Relaxed structures from a DFT study of Sc(cyclo[C(CH2)CHCHCHCH]) adsorbed on Al/Sc-terminated Al3Sc(111)

They can include metastable forms and reference structures, such as a clean host or a free molecule. Learned potentials proposed many of the starting structures, and made any amorphous part.

A slab (Al48C6H6Sc17), relaxed in rev-vdW-DF2 with the first 32 atoms held:
77
Lattice="11.5808 0 0 -5.7904 10.0292 0 0 0 25" pbc="T T F"
Sc 0 0 6
Al 2.895 0 6
Sc 5.79 0 6
Al 8.686 0 6
Al -1.448 2.507 6
Al 1.448 2.507 6
Al 4.343 2.507 6
Al 7.238 2.507 6
Sc -2.895 5.015 6
Al 0 5.015 6
Sc 2.895 5.015 6
Al 5.79 5.015 6
Al -4.343 7.522 6
Al -1.448 7.522 6
Al 1.448 7.522 6
Al 4.343 7.522 6
Al 1.448 0.836 8.364
Al 4.343 0.836 8.364
Al 7.238 0.836 8.364
Al 10.133 0.836 8.364
Sc 0 3.343 8.364
Al 2.895 3.343 8.364
Sc 5.79 3.343 8.364
Al 8.686 3.343 8.364
Al -1.448 5.85 8.364
Al 1.448 5.85 8.364
Al 4.343 5.85 8.364
Al 7.238 5.85 8.364
Sc -2.895 8.358 8.364
Al 0 8.358 8.364
Sc 2.895 8.358 8.364
Al 5.79 8.358 8.364
Sc 2.891 1.67 10.732
Sc 8.683 1.671 10.704
Sc 0.016 6.683 10.681
Sc 5.772 6.688 10.688
Al -0.01 1.711 10.786
Al 5.792 1.711 10.779
Al -1.451 4.175 10.817
Al 1.414 4.155 10.773
Al 4.367 4.158 10.768
Al 7.235 4.177 10.82
Al -2.9 6.679 10.78
Al 2.894 6.723 10.766
Al -4.321 9.184 10.771
Al -1.475 9.184 10.759
Al 1.476 9.188 10.761
Al 4.309 9.189 10.767
Al -1.34 7.523 13.038
Sc -0.001 0 13.093
Sc 2.892 5.014 13.058
Al 7.139 7.523 13.078
Sc -0.005 10.028 13.078
Al -1.433 2.519 13.235
Al 4.366 2.522 13.245
Al 7.221 2.501 13.228
Al 0.038 4.982 13.181
Al 5.738 4.985 13.171
Al 1.481 7.54 13.225
Al 4.299 7.536 13.227
Al 2.884 10.016 13.248
Al 2.882 0.017 13.273
Al 1.423 2.52 13.26
Sc -2.899 5.093 13.399
Sc -2.872 7.82 15.38
H 7.825 4.633 15.495
C -2.959 5.344 15.817
H -2.018 4.811 16.027
H 6.059 6.672 16.272
C 6.964 7.009 16.776
C -3.391 6.259 16.863
C -4.415 8.28 17.369
H -5.158 9.07 17.457
C -2.458 7.1 17.567
H -1.416 6.844 17.762
C -3.086 8.339 17.855
H -2.639 9.178 18.382

A slab (Al48C6H6Sc17), relaxed in rev-vdW-DF2 with the first 32 atoms held:
77
Lattice="11.5808 0 0 -5.7904 10.0292 0 0 0 25" pbc="T T F"
Sc 0 0 6
Al 2.895 0 6
Sc 5.79 0 6
Al 8.686 0 6
Al -1.448 2.507 6
Al 1.448 2.507 6
Al 4.343 2.507 6
Al 7.238 2.507 6
Sc -2.895 5.015 6
Al 0 5.015 6
Sc 2.895 5.015 6
Al 5.79 5.015 6
Al -4.343 7.522 6
Al -1.448 7.522 6
Al 1.448 7.522 6
Al 4.343 7.522 6
Al 1.448 0.836 8.364
Al 4.343 0.836 8.364
Al 7.238 0.836 8.364
Al 10.133 0.836 8.364
Sc 0 3.343 8.364
Al 2.895 3.343 8.364
Sc 5.79 3.343 8.364
Al 8.686 3.343 8.364
Al -1.448 5.85 8.364
Al 1.448 5.85 8.364
Al 4.343 5.85 8.364
Al 7.238 5.85 8.364
Sc -2.895 8.358 8.364
Al 0 8.358 8.364
Sc 2.895 8.358 8.364
Al 5.79 8.358 8.364
Sc 8.655 1.672 10.692
Al -1.451 4.196 10.733
Al 1.417 4.183 10.742
Sc 0.005 6.686 10.715
Sc 5.792 6.683 10.703
Al -0.003 1.695 10.788
Sc 2.869 1.672 10.756
Al 5.768 1.706 10.777
Al 4.351 4.163 10.762
Al 7.196 4.178 10.77
Al -2.895 6.732 10.796
Al 2.906 6.734 10.767
Al -4.35 9.185 10.784
Al -1.446 9.184 10.752
Al 1.467 9.173 10.765
Al 4.348 9.195 10.787
Al -1.421 2.615 12.97
Sc 2.896 5.017 13.042
Sc 5.846 0.006 13.095
Sc 8.681 5.007 13.089
Al -2.787 9.908 13.079
Al 2.915 9.908 13.122
Sc 0.009 0.086 13.223
Al 7.129 2.58 13.182
Al 0.031 5.004 13.219
Al 5.768 5.024 13.245
Al -4.323 7.545 13.244
Al 4.359 7.498 13.246
Al 4.317 2.527 13.256
Al -1.424 7.502 13.283
Al 1.472 7.513 13.255
Al 1.443 2.547 13.366
H 1.217 0.232 15.165
C 0.961 1.321 15.153
Sc 8.932 1.683 15.257
H 1.857 1.768 15.625
C -0.238 1.536 16.014
H -0.43 3.763 16.174
C -0.788 2.776 16.461
H 4.974 9.461 16.518
C 10.583 0.499 16.641
C 9.741 2.502 17.377
C 9.605 1.091 17.485
H 9.149 3.246 17.908
H 8.897 0.557 18.118

A slab (Al48C6H6Sc17), relaxed in rev-vdW-DF2 with the first 32 atoms held:
77
Lattice="11.5808 0 0 -5.7904 10.0292 0 0 0 25" pbc="T T F"
Sc 0 0 6
Al 2.895 0 6
Sc 5.79 0 6
Al 8.686 0 6
Al -1.448 2.507 6
Al 1.448 2.507 6
Al 4.343 2.507 6
Al 7.238 2.507 6
Sc -2.895 5.015 6
Al 0 5.015 6
Sc 2.895 5.015 6
Al 5.79 5.015 6
Al -4.343 7.522 6
Al -1.448 7.522 6
Al 1.448 7.522 6
Al 4.343 7.522 6
Al 1.448 0.836 8.364
Al 4.343 0.836 8.364
Al 7.238 0.836 8.364
Al 10.133 0.836 8.364
Sc 0 3.343 8.364
Al 2.895 3.343 8.364
Sc 5.79 3.343 8.364
Al 8.686 3.343 8.364
Al -1.448 5.85 8.364
Al 1.448 5.85 8.364
Al 4.343 5.85 8.364
Al 7.238 5.85 8.364
Sc -2.895 8.358 8.364
Al 0 8.358 8.364
Sc 2.895 8.358 8.364
Al 5.79 8.358 8.364
Sc 2.907 1.69 10.694
Sc 8.686 1.68 10.718
Al -2.885 6.705 10.745
Sc -0.021 6.681 10.733
Al 2.877 6.691 10.724
Sc 5.808 6.704 10.748
Al 4.339 9.209 10.734
Al 0.013 1.678 10.798
Al 5.798 1.711 10.774
Al -1.417 4.152 10.764
Al 1.414 4.159 10.772
Al 4.372 4.169 10.765
Al 7.218 4.176 10.767
Al -4.305 9.186 10.815
Al -1.458 9.198 10.758
Al 1.478 9.171 10.76
Al 4.253 7.484 12.974
Al 2.984 0.037 13.118
Sc -2.89 5.009 13.051
Sc 2.882 5.014 13.075
Sc 0.047 10.017 13.08
Al 8.701 0.077 13.158
Al -1.412 2.522 13.246
Al 1.445 2.492 13.242
Al 7.232 2.523 13.247
Al -0.005 4.958 13.244
Al 5.814 4.97 13.213
Al -1.525 7.541 13.225
Al 1.338 7.458 13.2
Sc 5.799 9.947 13.196
Al 4.375 2.526 13.27
Al 7.239 7.503 13.364
C -4.958 8.62 15.171
H -4.743 9.72 15.189
Sc 3.04 8.317 15.33
H -4.041 8.219 15.645
H 5.231 6.118 16.049
C 5.446 8.349 16.046
C 4.89 7.086 16.413
H 10.698 0.385 16.721
C 4.719 9.343 16.772
C 3.859 7.301 17.367
C 3.749 8.701 17.59
H 3.264 6.525 17.847
H 3.063 9.192 18.278

A slab (Al48C6H6Sc17), relaxed in rev-vdW-DF2 with the first 32 atoms held:
77
Lattice="11.5808 0 0 -5.7904 10.0292 0 0 0 25" pbc="T T F"
Sc 0 0 6
Al 2.895 0 6
Sc 5.79 0 6
Al 8.686 0 6
Al -1.448 2.507 6
Al 1.448 2.507 6
Al 4.343 2.507 6
Al 7.238 2.507 6
Sc -2.895 5.015 6
Al 0 5.015 6
Sc 2.895 5.015 6
Al 5.79 5.015 6
Al -4.343 7.522 6
Al -1.448 7.522 6
Al 1.448 7.522 6
Al 4.343 7.522 6
Al 1.448 0.836 8.364
Al 4.343 0.836 8.364
Al 7.238 0.836 8.364
Al 10.133 0.836 8.364
Sc 0 3.343 8.364
Al 2.895 3.343 8.364
Sc 5.79 3.343 8.364
Al 8.686 3.343 8.364
Al -1.448 5.85 8.364
Al 1.448 5.85 8.364
Al 4.343 5.85 8.364
Al 7.238 5.85 8.364
Sc -2.895 8.358 8.364
Al 0 8.358 8.364
Sc 2.895 8.358 8.364
Al 5.79 8.358 8.364
Sc 2.893 1.673 10.717
Sc 8.676 1.675 10.695
Sc 0.005 6.696 10.697
Sc 5.783 6.679 10.693
Al -1.449 9.177 10.745
Al -0.013 1.677 10.793
Al 5.79 1.71 10.786
Al -1.418 4.17 10.759
Al 1.425 4.186 10.759
Al 4.365 4.168 10.783
Al 7.209 4.166 10.759
Al -2.897 6.733 10.769
Al 2.896 6.725 10.795
Al -4.362 9.185 10.78
Al 1.472 9.185 10.785
Al 4.34 9.194 10.838
Sc 8.681 5.013 13.047
Al -2.84 9.845 13.007
Sc 5.776 0.007 13.101
Al 1.329 2.644 13.071
Sc 2.898 5.008 13.107
Al 7.251 2.512 13.246
Al -1.475 2.562 13.171
Al -0.022 5.043 13.23
Al 5.792 5.011 13.236
Al 4.335 7.525 13.249
Al 7.249 7.473 13.196
Al 2.882 10.006 13.22
Al 4.42 2.565 13.259
Al -1.435 7.484 13.261
Al 1.471 7.542 13.256
Sc 0.082 0.048 13.375
Sc 2.557 1.419 15.276
H 10.94 0.571 15.485
C 0.384 0.24 15.783
H 6.2 9.19 15.994
H 0.242 3.124 16.235
C 1.007 2.516 16.716
C 0.986 1.08 16.807
C 2.22 2.988 17.275
H 2.527 4.029 17.354
C 2.204 0.702 17.477
C 2.96 1.872 17.739
H -3.274 9.704 17.666
H 3.927 1.913 18.236

A slab (Al48C6H6Sc17), relaxed in rev-vdW-DF2 with the first 32 atoms held:
77
Lattice="11.5808 0 0 -5.7904 10.0292 0 0 0 25" pbc="T T F"
Sc 0 0 6
Al 2.895 0 6
Sc 5.79 0 6
Al 8.686 0 6
Al -1.448 2.507 6
Al 1.448 2.507 6
Al 4.343 2.507 6
Al 7.238 2.507 6
Sc -2.895 5.015 6
Al 0 5.015 6
Sc 2.895 5.015 6
Al 5.79 5.015 6
Al -4.343 7.522 6
Al -1.448 7.522 6
Al 1.448 7.522 6
Al 4.343 7.522 6
Al 1.448 0.836 8.364
Al 4.343 0.836 8.364
Al 7.238 0.836 8.364
Al 10.133 0.836 8.364
Sc 0 3.343 8.364
Al 2.895 3.343 8.364
Sc 5.79 3.343 8.364
Al 8.686 3.343 8.364
Al -1.448 5.85 8.364
Al 1.448 5.85 8.364
Al 4.343 5.85 8.364
Al 7.238 5.85 8.364
Sc -2.895 8.358 8.364
Al 0 8.358 8.364
Sc 2.895 8.358 8.364
Al 5.79 8.358 8.364
Sc 2.895 1.649 10.747
Al 5.8 1.666 10.732
Sc 8.689 1.667 10.717
Al 4.351 4.194 10.725
Sc 0.002 6.665 10.69
Sc 5.791 6.708 10.735
Al -4.341 9.178 10.741
Al 0.002 1.693 10.766
Al -1.425 4.153 10.769
Al 1.413 4.159 10.772
Al 7.198 4.165 10.759
Al -2.894 6.69 10.755
Al 2.884 6.726 10.776
Al -1.48 9.164 10.817
Al 1.437 9.178 10.795
Al 4.296 9.18 10.767
Sc 11.57 -0.001 13.049
Al 4.355 2.608 12.972
Sc 2.901 5.027 13.079
Sc 8.652 4.982 13.076
Al -1.454 7.415 13.125
Sc 5.713 0.037 13.196
Al 7.301 2.45 13.161
Al -1.429 2.514 13.239
Al 1.396 2.505 13.216
Al 5.783 5.149 13.205
Al 1.427 7.54 13.245
Al -4.282 7.585 13.227
Al 4.292 7.556 13.248
Al 2.882 9.989 13.242
Al -0.013 4.977 13.261
Al 2.869 0.025 13.362
H -0.811 9.281 15.185
C -1.651 10.021 15.168
Sc 5.672 3.241 15.33
H -2.46 9.43 15.64
C 4.498 1.143 16.045
H 2.677 2.448 16.059
C 3.686 2.256 16.419
H 6.558 0.57 16.71
C 5.726 1.271 16.767
C 4.393 3.037 17.373
C 5.66 2.43 17.589
H 4.023 3.94 17.856
H 6.432 2.775 18.275
